Relaxed structures from a DFT study of Si2H6 adsorbed on Si-terminated C49-TiSi2(021) (axes a < c < b)

They can include metastable forms and reference structures, such as a clean host or a free molecule. Learned potentials proposed many of the starting structures, and made any amorphous part.

A slab (H6Si62Ti30), relaxed in rev-vdW-DF2 with the first 50 atoms held:
98
Lattice="11.7086 0 0 -1.6479 11.592 0 0 0 27.5" pbc="T T F"
Si 1.822 2.099 6
Si 10.859 4.418 6
Si 8.188 6.736 6
Si 5.517 9.055 6
Si 2.845 11.373 6
Si 8.806 2.053 6.371
Si 6.135 4.371 6.371
Si 3.464 6.689 6.371
Si 0.793 9.008 6.371
Si 9.83 11.326 6.371
Ti 7.108 0.096 7.026
Ti 4.437 2.414 7.026
Ti 1.766 4.732 7.026
Ti -0.906 7.051 7.026
Ti 8.132 9.369 7.026
Ti 11.299 2.226 7.299
Ti 8.627 4.544 7.299
Ti 5.956 6.863 7.299
Ti 3.285 9.181 7.299
Ti 0.614 11.499 7.299
Si 9.6 0.269 7.954
Si 6.929 2.587 7.954
Si 4.258 4.906 7.954
Si 1.586 7.224 7.954
Si -1.085 9.543 7.954
Si 4.876 0.222 8.325
Si 2.205 2.541 8.325
Si -0.466 4.859 8.325
Si 8.571 7.177 8.325
Si 5.9 9.496 8.325
Si 0.732 0.844 9.162
Si 9.77 3.162 9.162
Si 7.098 5.481 9.162
Si 4.427 7.799 9.162
Si 1.756 10.117 9.162
Si 7.717 0.797 9.533
Si 5.045 3.115 9.533
Si 2.374 5.434 9.533
Si -0.297 7.752 9.533
Si 8.74 10.07 9.533
Ti 3.347 1.158 10.188
Ti 0.676 3.477 10.188
Ti 9.713 5.795 10.188
Ti 7.042 8.114 10.188
Ti 4.371 10.432 10.188
Ti 10.209 0.97 10.46
Ti 7.538 3.289 10.46
Ti 4.866 5.607 10.46
Ti 2.195 7.926 10.46
Ti -0.476 10.244 10.46
Si 5.844 1.338 11.134
Si 3.171 3.656 11.133
Si 0.502 5.972 11.133
Si 9.539 8.293 11.135
Si 6.868 10.611 11.155
Si 1.137 1.317 11.512
Si 10.181 3.628 11.511
Si 7.514 5.961 11.507
Si 4.836 8.27 11.509
Si 2.172 10.598 11.507
Si 8.711 1.925 12.333
Si 6.043 4.266 12.32
Si 3.368 6.579 12.324
Si 0.702 8.903 12.322
Si 9.719 11.215 12.334
Si 3.922 1.833 12.804
Si 1.253 4.142 12.809
Si 10.298 6.461 12.804
Si 7.632 8.776 12.834
Si 4.947 11.111 12.825
Ti 8.579 4.501 13.318
Ti 5.911 6.798 13.327
Ti 3.226 9.13 13.325
Ti 0.577 11.447 13.324
Ti 11.247 2.168 13.352
Ti 6.46 2.061 13.616
Ti 3.788 4.368 13.61
Ti 1.119 6.685 13.611
Ti 10.169 9.002 13.61
Ti 7.48 11.312 13.713
Si 5.729 9.31 14.281
Si 4.781 0.146 14.36
Si 2.127 2.45 14.369
Si -0.545 4.768 14.366
Si 8.508 7.06 14.363
Si 8.9 2.209 14.636
Si 6.214 4.472 14.636
Si 3.54 6.778 14.641
Si 0.881 9.101 14.639
Si 9.969 11.438 14.639
H 7.237 11.517 15.636
H 7.988 9.165 16.422
Si 7.304 10.446 16.753
H 4.225 11.184 17.234
H 4.637 8.785 17.414
Si 5.178 10.143 17.72
H 8.202 11.214 17.688
H 5.33 10.273 19.203

A slab (H6Si62Ti30), relaxed in rev-vdW-DF2 with the first 50 atoms held:
98
Lattice="11.7086 0 0 -1.6479 11.592 0 0 0 27.5" pbc="T T F"
Si 1.822 2.099 6
Si 10.859 4.418 6
Si 8.188 6.736 6
Si 5.517 9.055 6
Si 2.845 11.373 6
Si 8.806 2.053 6.371
Si 6.135 4.371 6.371
Si 3.464 6.689 6.371
Si 0.793 9.008 6.371
Si 9.83 11.326 6.371
Ti 7.108 0.096 7.026
Ti 4.437 2.414 7.026
Ti 1.766 4.732 7.026
Ti -0.906 7.051 7.026
Ti 8.132 9.369 7.026
Ti 11.299 2.226 7.299
Ti 8.627 4.544 7.299
Ti 5.956 6.863 7.299
Ti 3.285 9.181 7.299
Ti 0.614 11.499 7.299
Si 9.6 0.269 7.954
Si 6.929 2.587 7.954
Si 4.258 4.906 7.954
Si 1.586 7.224 7.954
Si -1.085 9.543 7.954
Si 4.876 0.222 8.325
Si 2.205 2.541 8.325
Si -0.466 4.859 8.325
Si 8.571 7.177 8.325
Si 5.9 9.496 8.325
Si 0.732 0.844 9.162
Si 9.77 3.162 9.162
Si 7.098 5.481 9.162
Si 4.427 7.799 9.162
Si 1.756 10.117 9.162
Si 7.717 0.797 9.533
Si 5.045 3.115 9.533
Si 2.374 5.434 9.533
Si -0.297 7.752 9.533
Si 8.74 10.07 9.533
Ti 3.347 1.158 10.188
Ti 0.676 3.477 10.188
Ti 9.713 5.795 10.188
Ti 7.042 8.114 10.188
Ti 4.371 10.432 10.188
Ti 10.209 0.97 10.46
Ti 7.538 3.289 10.46
Ti 4.866 5.607 10.46
Ti 2.195 7.926 10.46
Ti -0.476 10.244 10.46
Si 3.173 3.656 11.135
Si 0.5 5.974 11.133
Si 9.539 8.291 11.133
Si 6.869 10.611 11.134
Si 5.844 1.338 11.155
Si 1.15 1.323 11.507
Si 10.173 3.635 11.511
Si 7.51 5.948 11.512
Si 4.844 8.279 11.507
Si 2.165 10.589 11.509
Si 8.693 1.94 12.333
Si 6.041 4.246 12.334
Si 3.373 6.585 12.322
Si 0.697 8.897 12.324
Si 9.739 11.22 12.321
Si 3.92 1.836 12.833
Si 1.253 4.149 12.804
Si 10.29 6.46 12.809
Si 7.628 8.778 12.805
Si 4.961 11.098 12.823
Ti 11.263 2.172 13.318
Ti 5.909 6.819 13.323
Ti 3.242 9.116 13.325
Ti 0.556 11.446 13.327
Ti 8.578 4.485 13.352
Ti 3.787 4.38 13.61
Ti 1.119 6.685 13.611
Ti 10.157 9.002 13.61
Ti 7.497 11.323 13.615
Ti 6.452 2.042 13.713
Si 4.718 0.027 14.282
Si 2.099 2.462 14.363
Si -0.545 4.768 14.366
Si 8.492 7.087 14.369
Si 5.835 9.393 14.36
Si 8.948 2.167 14.636
Si 6.227 4.524 14.639
Si 3.545 6.789 14.639
Si 0.869 9.095 14.642
Si 9.919 11.418 14.636
H 6.691 1.838 15.636
H 4.257 2.239 16.43
Si 5.626 1.75 16.758
H 5.175 10.415 17.252
H 2.741 10.453 17.42
H 6.258 2.753 17.688
Si 3.998 11.198 17.729
H 4.095 11.372 19.213

A slab (H6Si62Ti30), relaxed in rev-vdW-DF2 with the first 50 atoms held:
98
Lattice="11.7086 0 0 -1.6479 11.592 0 0 0 27.5" pbc="T T F"
Si 1.822 2.099 6
Si 10.859 4.418 6
Si 8.188 6.736 6
Si 5.517 9.055 6
Si 2.845 11.373 6
Si 8.806 2.053 6.371
Si 6.135 4.371 6.371
Si 3.464 6.689 6.371
Si 0.793 9.008 6.371
Si 9.83 11.326 6.371
Ti 7.108 0.096 7.026
Ti 4.437 2.414 7.026
Ti 1.766 4.732 7.026
Ti -0.906 7.051 7.026
Ti 8.132 9.369 7.026
Ti 11.299 2.226 7.299
Ti 8.627 4.544 7.299
Ti 5.956 6.863 7.299
Ti 3.285 9.181 7.299
Ti 0.614 11.499 7.299
Si 9.6 0.269 7.954
Si 6.929 2.587 7.954
Si 4.258 4.906 7.954
Si 1.586 7.224 7.954
Si -1.085 9.543 7.954
Si 4.876 0.222 8.325
Si 2.205 2.541 8.325
Si -0.466 4.859 8.325
Si 8.571 7.177 8.325
Si 5.9 9.496 8.325
Si 0.732 0.844 9.162
Si 9.77 3.162 9.162
Si 7.098 5.481 9.162
Si 4.427 7.799 9.162
Si 1.756 10.117 9.162
Si 7.717 0.797 9.533
Si 5.045 3.115 9.533
Si 2.374 5.434 9.533
Si -0.297 7.752 9.533
Si 8.74 10.07 9.533
Ti 3.347 1.158 10.188
Ti 0.676 3.477 10.188
Ti 9.713 5.795 10.188
Ti 7.042 8.114 10.188
Ti 4.371 10.432 10.188
Ti 10.209 0.97 10.46
Ti 7.538 3.289 10.46
Ti 4.866 5.607 10.46
Ti 2.195 7.926 10.46
Ti -0.476 10.244 10.46
Si 3.172 3.657 11.133
Si 0.499 5.974 11.134
Si 9.537 8.291 11.135
Si 6.87 10.611 11.134
Si 5.843 1.336 11.153
Si 1.15 1.322 11.506
Si 10.174 3.635 11.511
Si 7.51 5.948 11.513
Si 4.843 8.279 11.507
Si 2.166 10.59 11.512
Si 8.695 1.939 12.33
Si 6.039 4.244 12.33
Si 3.373 6.586 12.322
Si 0.697 8.896 12.322
Si 9.74 11.22 12.321
Si 3.918 1.839 12.827
Si 1.252 4.148 12.806
Si 10.289 6.46 12.811
Si 7.624 8.779 12.813
Si 4.965 11.096 12.82
Ti 11.264 2.172 13.317
Ti 5.908 6.819 13.323
Ti 3.243 9.117 13.33
Ti 0.558 11.446 13.33
Ti 8.577 4.485 13.352
Ti 3.787 4.379 13.609
Ti 1.119 6.684 13.611
Ti 10.156 9.002 13.61
Ti 7.498 11.325 13.617
Ti 6.452 2.042 13.699
Si 4.724 0.038 14.276
Si 2.105 2.463 14.366
Si -0.546 4.767 14.367
Si 8.491 7.086 14.371
Si 5.83 9.403 14.374
Si 8.954 2.171 14.631
Si 6.227 4.529 14.633
Si 3.546 6.788 14.64
Si 0.866 9.091 14.639
Si 9.921 11.419 14.637
H 6.74 1.835 15.597
H 4.319 2.204 16.499
Si 5.75 1.901 16.78
H 5.894 0.542 17.388
H 8.244 3.576 17.829
H 6.209 4.911 17.856
Si 6.778 3.556 18.117
H 6.569 3.213 19.557
